Relaxed structures: P-3m1 ZrSe2(0001) on I-42d CuGaSe2(101)

8 cells of ZrSe2(0001) on 3 of CuGaSe2(101), with [1-100] along [11-1]; the film is strained by +3.4% and +0.7% in the plane and −0.9% along its normal. The learned potential PET-MAD placed the film on the substrate, for up to three pairs of terminations. DFT then relaxed up to 6 Å on each side of the interface, with the rest of the substrate held and the rest of the film rigid, and the same atoms of each slab alone.

The interface (30 Cu, 30 Ga, 124 Se and 32 Zr atoms), relaxed in r2SCAN+rVV10:
216
Lattice="-2.7971 6.1885 0 -13.9858 -6.1885 0 0 0 61.44" pbc="T T F"
Se -15.368 -0.883 6.809
Se -9.774 -0.883 6.809
Se -4.179 -0.883 6.809
Se -12.672 -3.274 7.82
Se -9.874 2.914 7.82
Se -4.28 2.914 7.82
Ga -14.379 0.838 7.997
Ga -8.784 0.838 7.997
Ga -3.19 0.838 7.997
Ga -11.201 -1.532 8.594
Ga -5.606 -1.532 8.594
Ga -2.809 4.657 8.594
Se -12.502 0.423 9.373
Se -6.907 0.423 9.373
Se -1.313 0.423 9.373
Cu -13.873 -3.852 9.813
Cu -11.076 2.336 9.813
Cu -5.482 2.336 9.813
Se -15.382 -2.083 10.51
Se -9.787 -2.083 10.51
Se -6.99 4.105 10.51
Cu -14.018 -0.21 11.126
Cu -8.424 -0.21 11.126
Cu -2.829 -0.21 11.126
Se -12.592 -4.522 11.744
Se -9.795 1.666 11.744
Se -4.201 1.666 11.744
Ga -11.189 -2.662 12.385
Ga -8.392 3.527 12.385
Ga -2.797 3.527 12.385
Se -12.609 -0.798 13.009
Se -7.015 -0.798 13.009
Se -4.217 5.39 13.009
Ga -13.986 -5.124 13.633
Ga -11.189 1.065 13.633
Ga -5.594 1.065 13.633
Se -9.79 -3.251 14.276
Se -6.993 2.938 14.276
Se -1.399 2.938 14.276
Cu -13.986 -1.397 14.88
Cu -8.392 -1.397 14.88
Cu -5.594 4.791 14.88
Se -15.363 0.466 15.504
Se -9.768 0.466 15.504
Se -4.174 0.466 15.504
Cu -11.189 -3.859 16.128
Cu -8.392 2.329 16.128
Cu -2.797 2.329 16.128
Se -12.587 -2.006 16.732
Se -6.993 -2.006 16.732
Se -4.196 4.183 16.732
Ga -11.189 -0.133 17.375
Ga -5.594 -0.133 17.375
Ga -2.797 6.055 17.375
Se -12.609 1.73 17.999
Se -7.014 1.73 17.999
Se -1.42 1.73 17.999
Ga -13.986 -2.595 18.623
Ga -8.392 -2.595 18.623
Ga -5.594 3.593 18.623
Se -15.384 -0.722 19.266
Se -9.79 -0.722 19.266
Se -4.196 -0.722 19.266
Cu -13.986 1.131 19.87
Cu -8.392 1.131 19.87
Cu -2.797 1.131 19.87
Se -12.566 -3.194 20.494
Se -9.768 2.994 20.494
Se -4.174 2.994 20.494
Cu -11.189 -1.331 21.118
Cu -5.594 -1.331 21.118
Cu -2.797 4.858 21.118
Se -12.587 0.523 21.723
Se -6.993 0.523 21.723
Se -1.399 0.523 21.723
Ga -13.986 -3.793 22.366
Ga -11.189 2.396 22.366
Ga -5.594 2.396 22.366
Se -15.406 -1.93 22.989
Se -9.812 -1.93 22.989
Se -7.014 4.259 22.989
Ga -13.986 -0.066 23.613
Ga -8.392 -0.066 23.613
Ga -2.797 -0.066 23.613
Se -12.587 -4.382 24.256
Se -9.79 1.806 24.256
Se -4.196 1.806 24.256
Cu -11.189 -2.529 24.861
Cu -8.392 3.66 24.861
Cu -2.797 3.66 24.861
Se -12.566 -0.665 25.485
Se -6.971 -0.665 25.485
Se -4.174 5.523 25.485
Cu -13.972 -5.009 26.111
Cu -11.196 1.203 26.118
Cu -5.589 1.183 26.101
Se -15.348 -3.125 26.656
Se -9.792 -3.117 26.705
Se -6.961 3.067 26.655
Ga -13.963 -1.285 27.383
Ga -8.376 -1.281 27.376
Ga -5.578 4.906 27.38
Se -15.35 0.615 27.948
Se -9.735 0.637 27.935
Se -4.162 0.62 27.927
Ga -8.277 2.5 28.592
Ga -2.7 2.482 28.575
Ga -11.102 -3.731 28.658
Se -12.586 -1.875 29.322
Se -6.944 -1.837 29.279
Se -4.152 4.321 29.276
Cu -11.466 0.207 29.394
Cu -5.883 0.287 29.444
Cu -0.318 0.261 29.415
Se -1.66 1.776 30.541
Se -12.752 1.729 30.56
Se -7.157 1.86 30.55
Cu -8.291 -2.901 30.866
Cu -14.18 -2.655 30.878
Cu -5.205 3.026 30.948
Se -14.67 -2.001 33.196
Se -4.611 -1.241 33.248
Se -4.274 2.651 33.169
Se -11.596 -4.301 33.328
Se -8.063 -2.767 33.28
Se -11.211 -0.44 33.279
Se -1.063 0.31 33.289
Se -7.76 1.058 33.407
Zr -2.942 4.446 34.742
Zr -10.328 -2.5 34.839
Zr -13.431 -0.16 34.809
Zr -3.298 0.549 34.755
Zr -6.478 2.911 34.831
Zr -13.787 -4.079 34.852
Zr -6.793 -0.943 34.869
Zr -9.945 1.342 34.877
Se -15.66 0.044 36.323
Se -5.458 0.883 36.335
Se -2.056 2.416 36.289
Se -5.15 4.727 36.302
Se -12.54 -2.216 36.354
Se -9.028 -0.721 36.387
Se -12.171 1.642 36.364
Se -8.664 3.194 36.382
Se -11.575 -4.273 39.392
Se -8.079 -2.726 39.392
Se -14.722 -1.953 39.392
Se -4.582 -1.179 39.392
Se -11.225 -0.406 39.392
Se -1.086 0.368 39.392
Se -7.729 1.142 39.392
Se -4.233 2.689 39.392
Zr -13.787 -4.003 40.928
Zr -10.291 -2.456 40.928
Zr -6.795 -0.909 40.928
Zr -13.438 -0.136 40.928
Zr -3.298 0.638 40.928
Zr -9.941 1.412 40.928
Zr -6.445 2.959 40.928
Zr -2.949 4.506 40.928
Se -12.509 -2.188 42.462
Se -9.012 -0.641 42.462
Se -15.656 0.133 42.462
Se -5.516 0.907 42.462
Se -12.159 1.68 42.462
Se -2.02 2.454 42.462
Se -8.663 3.227 42.462
Se -5.166 4.774 42.462
Se -11.575 -4.273 45.528
Se -8.079 -2.726 45.528
Se -14.722 -1.953 45.528
Se -4.582 -1.179 45.528
Se -11.225 -0.406 45.528
Se -1.086 0.368 45.528
Se -7.729 1.142 45.528
Se -4.233 2.689 45.528
Zr -13.787 -4.003 47.064
Zr -10.291 -2.456 47.064
Zr -6.795 -0.909 47.064
Zr -13.438 -0.136 47.064
Zr -3.298 0.638 47.064
Zr -9.941 1.412 47.064
Zr -6.445 2.959 47.064
Zr -2.949 4.506 47.064
Se -12.509 -2.188 48.598
Se -9.012 -0.641 48.598
Se -15.656 0.133 48.598
Se -5.516 0.907 48.598
Se -12.159 1.68 48.598
Se -2.02 2.454 48.598
Se -8.663 3.227 48.598
Se -5.166 4.774 48.598
Se -11.579 -4.244 51.624
Se -8.082 -2.697 51.624
Se -14.726 -1.923 51.624
Se -4.586 -1.149 51.624
Se -11.229 -0.376 51.624
Se -1.089 0.398 51.624
Se -7.733 1.171 51.624
Se -4.236 2.718 51.624
Zr -13.793 -3.982 53.147
Zr -10.297 -2.435 53.147
Zr -6.8 -0.888 53.147
Zr -13.443 -0.114 53.147
Zr -3.304 0.659 53.147
Zr -9.947 1.433 53.147
Zr -6.45 2.98 53.147
Zr -2.954 4.527 53.147
Se -12.509 -2.155 54.671
Se -9.013 -0.608 54.671
Se -15.656 0.165 54.671
Se -5.516 0.939 54.671
Se -12.16 1.712 54.671
Se -2.02 2.486 54.671
Se -8.663 3.259 54.671
Se -5.167 4.806 54.671

The strained slab of P-3m1 ZrSe2(0001) alone (64 Se and 32 Zr atoms), relaxed in r2SCAN+rVV10:
96
Lattice="-2.7971 6.1885 0 -13.9858 -6.1885 0 0 0 34.56" pbc="T T F"
Se -11.559 -4.299 6.607
Se -8.062 -2.752 6.607
Se -14.705 -1.978 6.607
Se -4.566 -1.205 6.607
Se -11.209 -0.431 6.607
Se -1.069 0.342 6.607
Se -7.712 1.116 6.607
Se -4.216 2.663 6.607
Zr -13.772 -4.032 8.134
Zr -10.276 -2.485 8.134
Zr -6.779 -0.938 8.134
Zr -13.423 -0.164 8.134
Zr -3.283 0.609 8.134
Zr -9.926 1.383 8.134
Zr -6.43 2.93 8.134
Zr -2.933 4.477 8.134
Se -12.49 -2.212 9.656
Se -8.993 -0.664 9.656
Se -15.637 0.109 9.656
Se -5.497 0.883 9.656
Se -12.14 1.656 9.656
Se -2 2.43 9.656
Se -8.644 3.203 9.656
Se -5.147 4.75 9.656
Se -11.558 -4.275 12.673
Se -8.061 -2.728 12.673
Se -14.704 -1.954 12.673
Se -4.565 -1.181 12.673
Se -11.208 -0.407 12.673
Se -1.068 0.367 12.673
Se -7.712 1.14 12.673
Se -4.215 2.687 12.673
Zr -13.77 -4.005 14.209
Zr -10.274 -2.458 14.209
Zr -6.777 -0.911 14.209
Zr -13.42 -0.137 14.209
Zr -3.281 0.636 14.209
Zr -9.924 1.41 14.209
Zr -6.428 2.957 14.209
Zr -2.931 4.504 14.209
Se -12.491 -2.189 15.743
Se -8.995 -0.642 15.743
Se -15.638 0.132 15.743
Se -5.498 0.905 15.743
Se -12.142 1.679 15.743
Se -2.002 2.452 15.743
Se -8.645 3.226 15.743
Se -5.149 4.773 15.743
Se -11.558 -4.275 18.809
Se -8.061 -2.728 18.809
Se -14.704 -1.954 18.809
Se -4.565 -1.181 18.809
Se -11.208 -0.407 18.809
Se -1.068 0.367 18.809
Se -7.712 1.14 18.809
Se -4.215 2.687 18.809
Zr -13.77 -4.005 20.345
Zr -10.274 -2.458 20.345
Zr -6.777 -0.911 20.345
Zr -13.42 -0.137 20.345
Zr -3.281 0.636 20.345
Zr -9.924 1.41 20.345
Zr -6.428 2.957 20.345
Zr -2.931 4.504 20.345
Se -12.491 -2.189 21.88
Se -8.995 -0.642 21.88
Se -15.638 0.132 21.88
Se -5.498 0.905 21.88
Se -12.142 1.679 21.88
Se -2.002 2.452 21.88
Se -8.645 3.226 21.88
Se -5.149 4.773 21.88
Se -11.561 -4.245 24.906
Se -8.065 -2.698 24.906
Se -14.708 -1.925 24.906
Se -4.568 -1.151 24.906
Se -11.212 -0.377 24.906
Se -1.072 0.396 24.906
Se -7.715 1.17 24.906
Se -4.219 2.717 24.906
Zr -13.775 -3.983 26.429
Zr -10.279 -2.436 26.429
Zr -6.783 -0.889 26.429
Zr -13.426 -0.115 26.429
Zr -3.286 0.658 26.429
Zr -9.929 1.432 26.429
Zr -6.433 2.979 26.429
Zr -2.937 4.526 26.429
Se -12.492 -2.157 27.953
Se -8.995 -0.61 27.953
Se -15.639 0.164 27.953
Se -5.499 0.937 27.953
Se -12.142 1.711 27.953
Se -2.002 2.484 27.953
Se -8.646 3.258 27.953
Se -5.149 4.805 27.953

The interface (30 Cu, 30 Ga, 124 Se and 32 Zr atoms), relaxed in r2SCAN+rVV10:
216
Lattice="-2.7971 6.1885 0 -13.9858 -6.1885 0 0 0 61.44" pbc="T T F"
Se -12.968 1.667 6.594
Se -7.374 1.667 6.594
Se -1.78 1.667 6.594
Cu -14.066 -5.806 7.284
Cu -11.269 0.382 7.284
Cu -5.675 0.382 7.284
Cu -14.308 -3.24 7.88
Cu -8.714 -3.24 7.88
Cu -5.917 2.949 7.88
Se -15.28 -0.962 8.177
Se -9.686 -0.962 8.177
Se -4.092 -0.962 8.177
Ga -13.901 1.01 8.685
Ga -8.307 1.01 8.685
Ga -2.712 1.01 8.685
Se -12.566 -3.348 9.431
Se -9.768 2.841 9.431
Se -4.174 2.84 9.431
Ga -11.184 -1.436 10.027
Ga -5.59 -1.436 10.027
Ga -2.793 4.752 10.027
Se -12.591 0.419 10.666
Se -6.996 0.419 10.666
Se -1.402 0.419 10.666
Cu -13.991 -3.923 11.269
Cu -11.194 2.265 11.269
Cu -5.6 2.265 11.269
Se -15.363 -2.063 11.893
Se -9.768 -2.063 11.893
Se -6.971 4.126 11.893
Cu -13.986 -0.2 12.516
Cu -8.392 -0.199 12.516
Cu -2.797 -0.199 12.516
Se -12.587 -4.535 13.121
Se -9.79 1.654 13.121
Se -4.196 1.654 13.121
Ga -11.189 -2.662 13.764
Ga -8.392 3.527 13.764
Ga -2.797 3.527 13.764
Se -12.609 -0.798 14.388
Se -7.015 -0.798 14.388
Se -4.217 5.39 14.388
Ga -13.986 -5.124 15.011
Ga -11.189 1.065 15.011
Ga -5.594 1.065 15.011
Se -9.79 -3.251 15.655
Se -6.993 2.938 15.655
Se -1.399 2.938 15.655
Cu -13.986 -1.397 16.259
Cu -8.392 -1.397 16.259
Cu -5.594 4.791 16.259
Se -15.363 0.466 16.883
Se -9.768 0.466 16.883
Se -4.174 0.466 16.883
Cu -11.189 -3.859 17.506
Cu -8.392 2.329 17.506
Cu -2.797 2.329 17.506
Se -12.587 -2.006 18.111
Se -6.993 -2.006 18.111
Se -4.196 4.183 18.111
Ga -11.189 -0.133 18.754
Ga -5.594 -0.133 18.754
Ga -2.797 6.055 18.754
Se -12.609 1.73 19.378
Se -7.014 1.73 19.378
Se -1.42 1.73 19.378
Ga -13.986 -2.595 20.002
Ga -8.392 -2.595 20.002
Ga -5.594 3.593 20.002
Se -15.384 -0.722 20.645
Se -9.79 -0.722 20.645
Se -4.196 -0.722 20.645
Cu -13.986 1.131 21.249
Cu -8.392 1.131 21.249
Cu -2.797 1.131 21.249
Se -12.566 -3.194 21.873
Se -9.768 2.994 21.873
Se -4.174 2.994 21.873
Cu -11.189 -1.331 22.497
Cu -5.594 -1.331 22.497
Cu -2.797 4.858 22.497
Se -12.587 0.523 23.101
Se -6.993 0.523 23.101
Se -1.399 0.523 23.101
Ga -13.986 -3.793 23.744
Ga -11.189 2.396 23.744
Ga -5.594 2.396 23.744
Se -15.406 -1.93 24.368
Se -9.812 -1.93 24.368
Se -7.014 4.259 24.368
Ga -13.986 -0.066 24.992
Ga -8.392 -0.066 24.992
Ga -2.797 -0.066 24.992
Se -12.582 -4.388 25.638
Se -9.781 1.804 25.64
Se -4.19 1.802 25.639
Cu -11.194 -2.521 26.262
Cu -8.39 3.67 26.269
Cu -2.803 3.671 26.265
Se -12.57 -0.643 26.857
Se -6.972 -0.639 26.861
Se -4.18 5.55 26.859
Cu -13.863 -5.065 27.571
Cu -11.066 1.118 27.567
Cu -5.473 1.128 27.573
Se -9.679 -3.155 28.003
Se -15.269 -3.147 28.006
Se -6.874 3.048 28.02
Ga -13.985 -1.176 28.767
Ga -8.388 -1.191 28.765
Ga -2.794 -1.163 28.775
Ga -11.561 -3.562 29.364
Ga -8.757 2.61 29.374
Ga -3.157 2.641 29.378
Se -9.861 0.543 29.554
Se -15.455 0.558 29.562
Se -4.267 0.575 29.568
Se -12.535 -1.813 30.523
Se -6.937 -1.828 30.524
Se -4.082 4.44 30.503
Se -12.469 -3.756 33.497
Se -8.99 -2.2 33.502
Se -15.619 -1.44 33.468
Se -5.477 -0.648 33.518
Se -12.13 0.134 33.496
Se -1.998 0.882 33.467
Se -8.625 1.675 33.485
Se -5.149 3.199 33.53
Zr -13.755 -5.575 34.992
Zr -10.265 -4.015 35.036
Zr -6.768 -2.469 35.037
Zr -13.413 -1.699 35.023
Zr -3.266 -0.933 35.039
Zr -9.917 -0.151 35.011
Zr -6.415 1.388 35.048
Zr -2.921 2.935 35.02
Se -14.687 -3.525 36.539
Se -14.35 0.344 36.549
Se -3.836 4.997 36.548
Se -11.202 -1.958 36.554
Se -7.71 -0.421 36.563
Se -4.186 1.125 36.567
Se -10.842 1.899 36.558
Se -7.357 3.447 36.57
Se -12.471 -3.79 39.605
Se -8.974 -2.243 39.605
Se -15.618 -1.47 39.605
Se -5.478 -0.696 39.605
Se -12.121 0.077 39.605
Se -1.982 0.851 39.605
Se -8.625 1.625 39.605
Se -5.128 3.172 39.605
Zr -13.755 -5.607 41.141
Zr -10.259 -4.06 41.141
Zr -6.762 -2.513 41.141
Zr -13.405 -1.74 41.141
Zr -3.266 -0.966 41.141
Zr -9.909 -0.192 41.141
Zr -6.412 1.355 41.141
Zr -2.916 2.902 41.141
Se -14.684 -3.555 42.675
Se -11.188 -2.008 42.675
Se -7.691 -0.461 42.675
Se -14.334 0.312 42.675
Se -4.195 1.086 42.675
Se -10.838 1.859 42.675
Se -7.341 3.407 42.675
Se -3.845 4.954 42.675
Se -12.471 -3.79 45.741
Se -8.974 -2.243 45.741
Se -15.618 -1.47 45.741
Se -5.478 -0.696 45.741
Se -12.121 0.077 45.741
Se -1.982 0.851 45.741
Se -8.625 1.625 45.741
Se -5.128 3.172 45.741
Zr -13.755 -5.607 47.277
Zr -10.259 -4.06 47.277
Zr -6.762 -2.513 47.277
Zr -13.405 -1.74 47.277
Zr -3.266 -0.966 47.277
Zr -9.909 -0.192 47.277
Zr -6.412 1.355 47.277
Zr -2.916 2.902 47.277
Se -14.684 -3.555 48.811
Se -11.188 -2.008 48.811
Se -7.691 -0.461 48.811
Se -14.334 0.312 48.811
Se -4.195 1.086 48.811
Se -10.838 1.859 48.811
Se -7.341 3.407 48.811
Se -3.845 4.954 48.811
Se -12.467 -3.82 51.837
Se -8.971 -2.273 51.837
Se -15.614 -1.499 51.837
Se -5.474 -0.726 51.837
Se -12.118 0.048 51.837
Se -1.978 0.821 51.837
Se -8.621 1.595 51.837
Se -5.125 3.142 51.837
Zr -13.749 -5.629 53.36
Zr -10.253 -4.082 53.36
Zr -6.756 -2.535 53.36
Zr -13.4 -1.761 53.36
Zr -3.26 -0.988 53.36
Zr -9.903 -0.214 53.36
Zr -6.407 1.333 53.36
Zr -2.91 2.88 53.36
Se -14.684 -3.588 54.884
Se -11.187 -2.04 54.884
Se -7.691 -0.493 54.884
Se -14.334 0.28 54.884
Se -4.194 1.054 54.884
Se -10.837 1.827 54.884
Se -7.341 3.374 54.884
Se -3.845 4.922 54.884
